Cubic Y4Sb2S3 from first principles

Y4Sb2S3 was built from Y4As2Te3 (P-43m; itself a randomly generated crystal) by replacing As by Sb, then replacing Te by S.

We optimised the atoms and lattice with plane-wave r2SCAN in our DFT code, keeping the symmetry. We then ran the hybrid HSE06 (VASP) on the result. For comparison we relaxed it with PBE (GPAW) and the machine-learned potential PET-OMat-S+D3(BJ).

Computing times, on virtual CPUs of a shared Intel Xeon (Granite Rapids) server
Method | k-points | One run
r2SCAN (our DFT code) | 4×4×4 | 64 s on 1 CPU
r2SCAN (VASP) | 4×4×4 | not given
PBE (GPAW) | 4×4×4 | not given
LAK (VASP) | 4×4×4 | not given
HSE06 (VASP) | 2×2×2 | not given
PET-OMat-S+D3(BJ) | n/a | under 1 s on 1 CPU
One run is the wall time to compute the 9-atom cell from scratch, at fixed geometry with those k-points, plus any analysis of its bands, orbitals and charges, which differs between methods.

A machine-learned potential finds that this structure, once disturbed, distorts and gains at least 449 meV per atom. The formation energy's elemental references include the S8 molecule.

data_Y4Sb2S3
_symmetry_space_group_name_H-M 'P-43m'
_symmetry_Int_Tables_number 215
_cell_length_a 6.741
_cell_length_b 6.741
_cell_length_c 6.741
_cell_angle_alpha 90
_cell_angle_beta 90
_cell_angle_gamma 90
loop_
_atom_site_label
_atom_site_fract_x
_atom_site_fract_y
_atom_site_fract_z
Sb1 0 0 0
Sb2 0.5 0.5 0.5
Y1 0.2347 0.2347 0.2347
S1 0 0 0.5

Y has 3 S at 2.86 and 2 Sb at 2.74 to 3.10 Å.

Band gap (eV): r2SCAN gives 0.21, HSE06 gives 0.55, PBE gives 0.04
Formation energy (eV/atom): r2SCAN gives −1.280, PBE gives −1.061, PET-OMat-S+D3(BJ) gives −1.036
Volume per atom (Å³): r2SCAN gives 34.03, PBE gives 33.94, PET-OMat-S+D3(BJ) gives 32.89

The r2SCAN gap is so narrow that the bands may be crossed or inverted.

At 0 K, PET-OMat-S+D3(BJ) finds it unstable, with imaginary vibration at the zone centre (down to 40i cm⁻¹).